Relaxed point defects in BiMn2O6 (P-31m)

Each is one defect in a periodic cell, named by the atoms that it adds and removes. Nearby atoms may have rearranged, and its site needn't be the most stable one. Unless it was free, the lattice is the bulk crystal's, which may come from another functional.

One O vacancy (Bi8Mn16O47, net moment 43 μB), relaxed in r2SCAN:
71
Lattice="0 0 -9.4833 -4.9364 -8.5502 0 -4.9364 8.5502 0" pbc="T T T"
O -5.62 -4.279 -8.961
O -3.458 -2.676 -8.966
O -1.017 -1.61 -8.98
O -3.163 0 -8.954
O -1.017 1.61 -8.98
O -3.458 2.676 -8.966
O -5.62 4.279 -8.961
O -3.427 -5.936 -8.948
O -5.946 -1.599 -8.919
O -5.946 1.599 -8.919
O -3.427 5.936 -8.948
Mn -5.023 -5.716 -7.94
Mn -4.955 -2.868 -7.924
Mn -2.53 -1.424 -7.918
Mn -2.53 1.424 -7.918
Mn -4.955 2.868 -7.924
Mn -5.023 5.716 -7.94
Mn -7.411 -1.564 -7.79
Mn -7.411 1.564 -7.79
O -6.872 0 -6.969
O -4.108 -7.04 -6.942
O -4.333 -4.298 -6.904
O -1.605 -2.681 -6.884
O -4.064 -1.612 -6.866
O -1.902 0 -6.878
O -4.064 1.612 -6.866
O -1.605 2.681 -6.884
O -4.333 4.298 -6.904
O -4.108 7.04 -6.942
O -6.509 -2.704 -6.807
O -6.509 2.704 -6.807
Bi -2.56 -4.199 -5.489
Bi -4.974 0 -5.522
Bi -0.09 0 -5.513
Bi -2.56 4.199 -5.489
O -3.45 -5.86 -4.237
O -5.628 -4.236 -4.226
O -3.469 -2.641 -4.202
O -1.001 -1.625 -4.232
O -5.917 -1.546 -4.176
O -8.107 0 -4.218
O -3.154 0 -4.183
O -5.917 1.546 -4.176
O -1.001 1.625 -4.232
O -3.469 2.641 -4.202
O -5.628 4.236 -4.226
O -3.45 5.86 -4.237
Mn -4.997 -5.672 -3.198
Mn -5.016 -2.823 -3.157
Mn -7.492 -1.421 -3.167
Mn -2.523 -1.433 -3.159
Mn -7.492 1.421 -3.167
Mn -2.523 1.433 -3.159
Mn -5.016 2.823 -3.157
Mn -4.997 5.672 -3.198
O -4.114 -6.935 -2.169
O -1.617 -2.715 -2.151
O -1.617 2.715 -2.151
O -4.114 6.935 -2.169
O -4.368 -4.26 -2.149
O -6.56 -2.671 -2.126
O -4.069 -1.584 -2.111
O -6.932 0 -2.063
O -1.814 0 -2.113
O -4.069 1.584 -2.111
O -6.56 2.671 -2.126
O -4.368 4.26 -2.149
Bi -0.09 0 -0.858
Bi -2.529 -4.278 -0.827
Bi -4.988 0 -0.799
Bi -2.529 4.278 -0.827
